Relaxed structures: amorphous Si57Mg43 oxynitride with 39% N

A learned potential made each cell by melting and quenching, and DFT then relaxed it at 0 K.

A cell of the glass, with its volume free (Mg18N22O35Si25), relaxed in r2SCAN+rVV10:
100
Lattice="10.6544 0 0 0 10.6544 0 0 0 10.6544" pbc="T T T"
O 4.541 0.138 0.091
N 7.872 6.993 0.087
Si 10.123 3.605 0.209
N 0.697 2.482 0.296
O 6.935 9.577 0.261
Mg 7.321 1.991 0.42
Mg 3.087 9.597 0.749
O 3.374 2.417 0.814
Mg 0.368 8.49 0.75
N 8.653 3.394 0.897
Si 5.779 10.295 1.099
Mg 0.15 0.66 1.216
Mg 2.013 5.423 1.585
Si 8.177 7.047 1.72
N 6.501 0.886 1.821
O 4.866 9.128 1.873
N 1.504 9.946 1.869
O 9.632 7.702 2.11
Si 8.143 3.967 2.369
O 2.055 7.179 2.439
O 7.175 8.09 2.511
O 9.377 0.562 2.635
O 6.635 3.383 2.641
O 7.957 5.609 2.6
O 3.407 4.527 2.654
Mg 3.05 2.595 2.943
O 0.386 5.197 2.928
Si 6.19 1.833 3.13
Si 5.673 8.348 3.17
N 4.747 6.875 3.38
O 4.652 1.672 3.58
N 9.185 3.319 3.609
Mg 0.229 7.103 3.604
Mg 8.913 9.362 3.567
Si 1.526 9.748 3.551
Si 3.099 7.416 3.655
Si 8.997 1.599 3.805
Si 4.154 5.256 3.887
Si 0.062 4.067 4.045
O 0.126 9.092 4.067
O 7.4 1.514 4.231
O 1.874 0.532 4.318
N 1.388 3.005 4.282
N 2.802 8.864 4.411
N 5.814 9.479 4.385
Mg 6.822 5.676 4.551
O 2.839 6.064 4.739
Mg 4.235 0.115 4.865
N 5.112 4.365 4.88
O 7.422 7.408 5.03
N 9.943 1.293 5.227
Si 1.025 1.6 5.262
Si 6.856 8.825 5.566
N 10.445 4.575 5.692
O 0.34 7.126 5.701
Mg 1.891 4.459 5.836
N 8.325 9.705 5.819
Mg 8.811 3.343 5.943
Si 4.676 3.257 6.124
O 7.633 4.875 6.088
Mg 2.139 7.934 6.163
N 4.26 1.583 6.316
Si 8.92 0.516 6.413
Si 10.478 5.925 6.694
N 1.466 1.526 6.895
O 8.073 1.79 6.916
Mg 9.742 8.483 6.939
O 5.871 8.566 6.884
N 3.293 3.828 7.018
Si 2.982 2.133 7.343
O 5.876 3.436 7.256
Si 6.744 4.805 7.415
O 9.347 6.606 7.632
O 1.106 8.797 7.623
O 5.604 5.983 7.691
O 9.801 0 7.797
O 1.096 5.582 7.782
N 3.415 7.444 7.917
Si 5.11 7.592 7.904
Mg 1.205 0.081 8.331
Mg 3.579 5.289 8.337
Mg 6.998 2.294 8.413
O 7.632 4.364 8.678
Si 2.132 8.231 8.838
O 8.227 9.008 8.885
N 3.011 1.932 9.117
Si 9.014 10.421 9.276
Mg 8.701 5.807 9.355
O 5.716 7.957 9.366
Si 1.098 5.658 9.497
O 8.152 1.078 9.573
O 2.461 9.649 9.553
O 5.724 2.318 9.923
N 1.339 7.262 9.988
Si 7.18 8.299 9.978
N 2.408 4.668 10.074
N 10.337 5.034 10.122
Si 4.297 1.69 10.243
Si 2.221 2.975 10.315
O 10.195 10.129 10.345

A cell of the glass, with its volume free (Mg19N22O34Si24), relaxed in r2SCAN+rVV10:
99
Lattice="10.364 0 0 0 10.364 0 0 0 10.364" pbc="T T T"
Si 3.696 2.406 0.134
N 5.302 1.916 0.232
Si 9.373 2.897 0.292
O 5.723 4.771 0.302
O 9.244 8.786 0.405
Si 1.357 0.466 0.491
N 10.361 1.491 0.479
Mg 6.735 6.412 0.479
O 5.221 8.041 0.764
Mg 6.698 3.303 1.128
N 8.818 6.228 1.06
O 2.821 3.012 1.361
N 0.949 7.122 1.524
Si 9.712 7.649 1.578
Mg 6.018 0.69 1.748
N 8.651 3.558 1.718
N 1.516 0.155 2.153
O 6.675 9.07 2.291
Si 8.51 5.09 2.365
O 3.214 8.156 2.413
Si 5.05 8.591 2.437
O 8.265 0.569 2.475
Mg 10.166 1.375 2.6
O 6.948 5.742 2.651
Si 2.511 3.636 2.828
Si 2.042 6.847 2.766
N 4.454 10.204 2.798
O 6.158 2.526 2.852
Si 2.802 9.794 2.854
N 2.684 5.31 2.995
N 9.155 8.251 3.019
O 0.899 3.232 3.117
Si 8.025 9.451 3.152
N 5.293 7.646 3.904
N 3.523 2.838 3.961
Si 5.179 3.173 4.01
N 9.151 5.037 3.999
Si 6.144 6.14 4.057
Mg 7.469 1.589 4.156
Si 10.099 3.594 4.243
O 1.674 7.486 4.235
O 9.295 2.2 4.281
N 5.408 4.754 4.594
Mg 10.209 7.915 4.602
O 2.602 9.92 4.604
Mg 4.162 0.921 4.83
N 7.497 9.77 4.782
Mg 3.313 4.98 4.913
Si 6.409 8.484 5.125
O 5.759 2.21 5.28
N 7.184 6.855 5.327
Mg 3.465 8.134 5.354
Si 8.568 5.773 5.506
O 10.269 9.652 5.476
O 0.465 3.743 5.712
Si 1.406 10.042 5.813
O 1.421 1.271 6.106
O 9.802 6.659 6.064
O 3.049 6.516 6.248
N 5.231 9.063 6.186
Mg 5.844 3.955 6.481
O 7.879 4.676 6.524
Mg 8.76 0.069 6.594
O 3.52 4.154 6.68
Si 0.436 2.451 6.751
O 1.98 9.011 6.954
O 9.293 1.978 7.073
O 3.879 0.755 7.204
Mg 0.974 6.979 7.224
Si 5.189 10.151 7.434
Si 3.514 5.606 7.514
Mg 3.17 2.528 7.587
Mg 6.927 6.394 7.762
O 6.448 0.719 7.906
O 1.325 2.828 8.01
N 5.099 5.645 8.086
Mg 8.36 3.519 8.157
O 6.083 3.177 8.359
O 9.036 9.655 8.369
O 2.253 6.02 8.569
Mg 2.759 10 8.579
O 4.739 9.333 8.858
N 9.976 6.998 8.964
O 7.843 5.269 9.106
Si 5.141 4.358 9.213
N 7.16 7.849 9.215
Si 8.855 8.282 9.193
Si 6.46 1.682 9.328
N 3.619 3.597 9.308
Mg 1.655 4.193 9.346
N 7.979 2.223 9.823
N 10.093 4.172 9.759
Si 9.278 5.636 9.799
Si 6 8.879 9.88
O 1.458 9.459 9.901
O 2.719 1.131 10.036
Mg 1.411 7.499 10.002
Mg 8.772 0.321 10.225
O 6.736 10.276 10.311

A cell of the glass, with its volume free (Mg19N22O34Si24), relaxed in r2SCAN+rVV10:
99
Lattice="10.3993 0 0 0 10.3993 0 0 0 10.3993" pbc="T T T"
O 6.359 4.225 0.157
Mg 2.45 1.917 0.346
Mg 10.134 3.696 0.618
O 10.23 7.411 0.595
Si 2.246 4.998 0.67
Mg 7.857 5.339 0.769
Si 4.652 9.865 0.834
Si 4.911 4.378 0.851
Mg 2.918 8.066 0.903
N 8.632 0.447 0.963
O 6.76 6.917 0.955
O 6.145 0.027 1.091
O 0.912 0.794 1.062
N 1.633 3.684 1.519
O 4.94 3.06 1.863
O 8.751 3.141 1.879
N 2.094 6.45 1.862
O 4.586 5.583 1.964
Si 0.35 6.825 2.017
O 9.791 5.553 2.175
O 3.85 9.357 2.173
Si 8.391 1.609 2.284
Mg 8.701 9.384 2.588
Mg 6.136 6.629 2.78
Mg 1.031 0.833 3.05
Si 3.351 5.971 3.048
O 0.044 8.117 3.021
N 6.958 1.702 3.245
Si 5.901 3.029 3.175
N 2.751 1.927 3.344
Si 1.894 3.437 3.286
O 6.558 4.54 3.318
O 9.41 0.879 3.36
Mg 9.361 4.247 3.48
O 4.316 7.002 3.877
Mg 4.702 8.96 3.866
N 7.091 9.285 3.916
N 2.754 4.789 4.05
N 7.701 6.605 4.155
N 0.495 3.252 4.263
Si 3.867 1.744 4.539
Si 6.8 0.491 4.588
O 5.013 2.977 4.588
Si 0.325 8.544 4.637
O 0.991 10.005 4.616
N 5.024 0.417 4.738
Si 7.187 5.162 4.834
Si 7.686 8.077 5.029
O 8.211 3.89 5.083
Mg 9.316 2.067 5.179
O 1.368 7.46 5.269
O 9.287 8.532 5.316
Mg 4.104 5.383 5.636
O 3.551 8.972 5.559
Mg 1.288 4.381 5.758
N 7.53 1.04 6.035
N 6.08 5.231 6.139
N 3.218 1.415 6.161
Si 4.225 10.359 6.198
Mg 1.349 0.466 6.367
Mg 6.564 3.015 6.42
Si 2.462 8.028 6.402
N 6.831 8.005 6.472
O 2.994 4.117 6.834
O 0.005 1.747 6.902
O 3.185 6.705 6.966
Si 6.777 6.482 7.191
O 8.343 5.869 7.295
N 1.841 9.21 7.417
Si 3.418 2.625 7.461
O 0.083 4.15 7.569
O 4.843 10.063 7.618
Mg 6.778 9.647 7.661
O 5.004 2.734 7.801
Mg 8.703 1.289 7.936
O 7.883 3.35 7.962
Si 8.918 4.604 8.126
Si 0.588 2.598 8.245
Mg 3.076 5.417 8.431
O 0.082 7.436 8.407
N 2.208 2.318 8.606
O 6.09 6.561 8.704
Si 0.755 8.939 8.738
Mg 3.446 9.573 8.94
N 10.034 10.136 9.002
O 7.132 1.025 9.142
Mg 6.38 2.813 9.191
N 7.31 8.858 9.522
N 10.001 2.306 9.581
N 9.215 5.184 9.713
Si 10.319 6.455 9.658
O 1.404 5.646 9.773
O 1.867 8.759 9.916
Si 6.195 7.688 9.97
N 3.645 4.614 10.202
Si 10.115 0.747 10.338
N 4.656 8.401 10.273
Si 7.32 10.306 10.327
O 3.802 0.56 10.394

A cell of the glass, with its volume free (Mg18N22O35Si25), relaxed in r2SCAN+rVV10:
100
Lattice="10.5533 0 0 0 10.5533 0 0 0 10.5533" pbc="T T T"
Si 8.311 6.05 0.796
O 4.466 7.224 0.825
Si 8.374 1.686 0.895
N 0.979 4.725 0.888
O 7.706 7.548 0.869
N 7.108 4.829 1.13
Mg 2.53 0.666 1.178
O 9.5 2.883 1.24
Si 3.067 8.022 1.212
O 5.845 9.913 1.246
Si 0.607 6.392 1.254
Mg 2.944 5.006 1.494
O 9.111 0.44 1.705
Mg 6.027 8.028 1.784
O 7.171 2.199 1.936
Si 10.392 4.004 1.865
N 9.573 5.749 2.057
N 2.045 6.919 2.053
O 3.36 9.295 2.193
Si 6.902 3.754 2.452
N 1.115 0.65 2.572
O 5.309 3.71 2.693
N 3.586 1.551 2.895
Mg 4.929 10.539 2.859
Si 10.095 0.241 2.981
O 2.979 4.297 3.266
O 10.032 9.143 3.309
O 0.16 3.719 3.438
Si 4.047 3.086 3.509
Si 8.819 5.687 3.64
O 5.558 8.325 3.659
Si 2.225 0.945 3.794
N 7.774 4.413 3.785
Mg 2.886 8.446 4.014
N 9.622 1.186 4.347
Mg 2.217 5.73 4.285
Si 10.234 8.184 4.606
O 5.539 0.084 4.722
Si 0.018 2.54 4.674
N 9.148 6.86 4.701
O 1.179 7.484 4.739
O 2.526 10.209 4.81
O 1.648 2.091 4.913
Si 6.119 9.13 4.952
O 4.369 2.949 5.081
O 7.701 9.127 5.205
O 3.472 7.042 5.419
Mg 8.171 3.839 5.741
Mg 8.833 0.012 5.798
O 10.251 9.148 5.936
Mg 5.384 1.599 6.041
N 10.055 3.371 6.035
O 1.811 4.886 5.999
Mg 2.903 3.14 6.345
Mg 7.917 7.443 6.327
Mg 1.417 9.935 6.373
N 5.695 8.238 6.504
O 5.217 5.402 6.602
Si 4.544 6.901 6.636
Mg 1.48 6.786 6.706
O 6.682 3.046 6.864
Si 0.562 4.266 6.96
N 7.87 5.411 7.104
O 6.311 0.256 7.202
Si 6.411 4.616 7.438
O 3.993 1.93 7.522
O 8.827 0.642 7.682
Si 5.638 9.463 7.742
O 0.977 0.652 7.754
N 0.118 5.654 7.862
N 1.578 3.363 8.04
O 1.494 8.415 8.035
N 3.955 9.811 8.13
N 3.8 7.031 8.183
O 8.707 7.633 8.189
Si 9.03 6.012 8.251
Mg 7.194 1.621 8.384
Si 10.088 0.48 8.603
Si 3.099 8.459 8.69
Si 3.951 0.872 8.773
Si 1.408 1.939 8.853
N 5.967 4.476 9.084
O 6.333 9.174 9.258
Mg 1.515 4.835 9.47
O 10.213 9.637 9.458
O 10.481 1.706 9.602
N 5.357 1.205 9.682
Mg 4.412 3.158 9.651
Si 0.786 8.437 9.67
N 2.694 1.413 9.806
N 8.589 5.396 9.8
Mg 4.696 6.031 9.759
Mg 8.417 8.635 9.871
O 7.835 2.687 9.996
Si 7.341 4.241 10.069
O 3.398 4.689 10.217
O 7.815 0.367 10.327
N 2.411 8.649 10.268
Si 6.222 10.504 10.369
N 10.54 7.311 10.551

A cell of the glass, with its volume free (Mg19N22O34Si24), relaxed in r2SCAN+rVV10:
99
Lattice="10.4761 0 0 0 10.4761 0 0 0 10.4761" pbc="T T T"
O 0.258 5.892 0.003
N 1.468 0.842 0.524
Mg 5.676 8.914 0.46
O 9.545 2.436 0.689
O 8.43 6.751 0.765
O 5.245 0.374 1.01
N 1.405 3.67 0.971
Si 8.501 8.544 1.054
Si 0.639 2.117 1.249
Si 5.924 3.917 1.374
O 7.479 4.408 1.421
N 10.038 9.124 1.371
Si 0.877 5.238 1.542
Si 3.795 6.18 1.575
O 4.433 7.693 1.618
Mg 2.545 8.409 1.914
Si 8.373 5.605 2.148
N 4.743 4.908 2.168
N 2.181 6.215 2.153
O 7.458 8.444 2.31
N 9.937 5.185 2.44
Si 5.642 0.905 2.532
N 5.649 2.657 2.549
Mg 8.62 2.142 2.551
O 0.023 1.309 2.656
Si 0.044 10.062 2.711
N 7.266 0.612 2.902
N 1.615 9.727 3.209
Si 4.541 3.68 3.399
Si 7.709 9.591 3.44
O 7.653 5.953 3.523
O 4.618 0.257 3.661
N 3.153 2.948 3.873
O 9.315 9.713 3.855
Mg 2.721 0.934 4.231
Mg 2.18 6.204 4.22
O 3.281 7.957 4.257
O 8.729 2.99 4.401
Mg 9.679 4.817 4.418
O 1.075 4.56 4.615
Si 1.951 8.843 4.613
Mg 4.936 9.032 4.7
O 5.346 4.253 4.801
O 0.84 7.594 4.847
O 7.05 8.921 4.792
Si 2.322 3.685 5.138
Mg 6.879 3.142 5.167
Mg 7.285 6.825 5.222
O 2.193 9.945 5.761
O 10.069 0.938 5.896
Si 9.125 2.222 5.862
N 3.128 5.142 5.883
Mg 8.607 10.005 5.868
N 9.109 6.188 6.021
N 7.543 1.507 6.194
Si 4.845 5.038 6.246
Si 10.347 7.326 6.208
N 2.124 2.458 6.302
N 5.677 6.484 6.476
O 9.944 8.818 6.62
O 4.728 8.947 6.586
N 9.909 3.513 6.733
O 7.432 4.254 6.712
Si 8.873 4.871 7.133
Mg 0.751 10.395 7.098
O 0.926 6.636 7.201
Si 2.25 5.708 7.343
Si 0.994 3.098 7.426
Mg 3.833 2.423 7.456
O 4.999 3.934 7.462
Si 4.831 7.579 7.463
Si 6.907 0.927 7.629
O 7.565 9.831 7.698
O 5.258 0.96 7.893
N 3.336 6.815 7.966
Mg 3.968 9.909 8.024
N 1.76 4.399 8.293
Mg 6.759 3.901 8.589
O 2.179 10.418 8.553
N 0.593 2.091 8.725
O 7.368 1.816 8.947
N 8.785 4.963 8.883
O 9.199 7.64 8.905
Si 8.517 9.163 8.913
O 9.843 10.116 8.948
N 4.868 8.3 9.134
O 3.366 2.14 9.384
Si 1.923 1.298 9.466
Mg 9.26 1.422 9.532
Si 3.471 7.385 9.564
Mg 0.099 3.951 9.727
Si 9.284 6.289 9.791
Mg 5.302 1.594 9.955
Mg 3.002 4.037 9.985
Mg 0.829 9.469 10.208
O 5.602 3.538 10.306
N 7.613 9.223 10.302
O 3.692 5.905 10.394
O 2.318 8.206 10.369

A cell of the glass, with its volume free (Mg18N22O35Si25), relaxed in r2SCAN+rVV10:
100
Lattice="10.4362 0 0 0 10.4362 0 0 0 10.4362" pbc="T T T"
Si 6.453 9.675 0.045
N 2.647 9.904 0.007
O 8.959 2.757 0.094
O 7.977 9.108 0.259
Si 4.549 6.414 0.377
Mg 9.112 0.468 0.69
O 0.932 5.326 0.907
Mg 0.701 3.082 1.043
Si 10.044 6.323 0.984
O 0.235 7.846 1.037
Mg 3.775 0.657 1.142
O 6.591 2.436 1.199
O 7.225 4.839 1.191
N 3.649 5.21 1.21
Si 7.924 3.399 1.264
N 5.813 7.209 1.262
O 0.452 1.13 1.382
Mg 4.833 3.652 1.404
Mg 2.23 8.338 1.398
N 5.608 9.988 1.506
Si 2.217 5.211 2.121
Si 5.356 8.49 2.304
O 8.25 0.728 2.543
N 9.254 6.148 2.507
Mg 7.14 6.383 2.545
N 8.95 3.286 2.611
O 1.769 3.739 2.659
Si 1.131 0.591 2.764
Mg 6.263 1.04 2.81
O 3.83 8.46 2.778
N 2.79 0.893 2.953
O 4.843 2.643 2.974
O 1.094 9.383 2.969
Mg 0.09 7.704 3.142
N 1.915 6.495 3.164
Si 9.025 4.764 3.512
Si 8.942 1.783 3.564
O 6.426 8.171 3.647
Si 3.852 1.796 3.941
N 0.135 1.337 4.002
O 7.419 5.075 4.033
Mg 2.887 9.489 4.078
O 5.052 0.771 4.521
Mg 1.26 3.356 4.542
O 9.961 4.369 4.744
Si 1.892 6.445 4.827
O 7.992 2.05 4.866
O 0.248 6.86 5.038
N 3.081 2.494 5.287
Si 6.787 8.019 5.264
O 8.443 8.095 5.326
O 2.392 5.041 5.526
Si 6.592 4.985 5.507
Si 0.531 0.913 5.647
O 2.572 7.773 5.574
O 6.287 6.57 5.749
N 1.874 10.307 5.723
Mg 6.174 2.023 5.774
N 5.197 4.124 5.792
Si 3.571 3.889 6.125
Mg 9.136 3.308 6.243
Si 9.687 7.463 6.193
O 9.701 0.152 6.337
O 0.518 2.429 6.292
O 6.015 9.021 6.251
O 7.545 4.301 6.569
Si 1.843 8.868 6.624
Mg 3.4 0.927 6.771
O 0.319 8.375 6.992
O 5.487 0.862 7.296
O 9.057 6.514 7.311
Si 6.153 9.851 7.675
Si 9.195 0.185 7.881
N 3.449 3.805 7.858
O 7.814 9.711 7.907
O 8.659 1.719 7.979
Mg 1.07 3.317 7.984
Mg 5.496 4.457 8.042
N 2.643 9.211 8.043
N 9.605 4.024 8.258
O 1.016 5.829 8.328
N 2.221 1.445 8.406
Si 9.865 5.658 8.495
Si 8.443 3.046 8.904
Si 3.14 2.663 9.149
N 6.804 3.321 9.085
N 5.393 9.17 9.128
N 10.329 10.226 9.13
Si 1.684 10.428 9.101
Si 3.616 8.826 9.414
O 5.39 5.745 9.541
Mg 2.328 5.482 9.667
Mg 9.595 8.41 9.831
O 6.878 0.741 9.888
N 9.174 6.327 9.942
Si 6.064 2.145 9.996
O 1.925 3.464 9.955
N 4.402 2.251 10.25
Mg 7.142 6.205 10.204
N 3.299 7.349 10.177
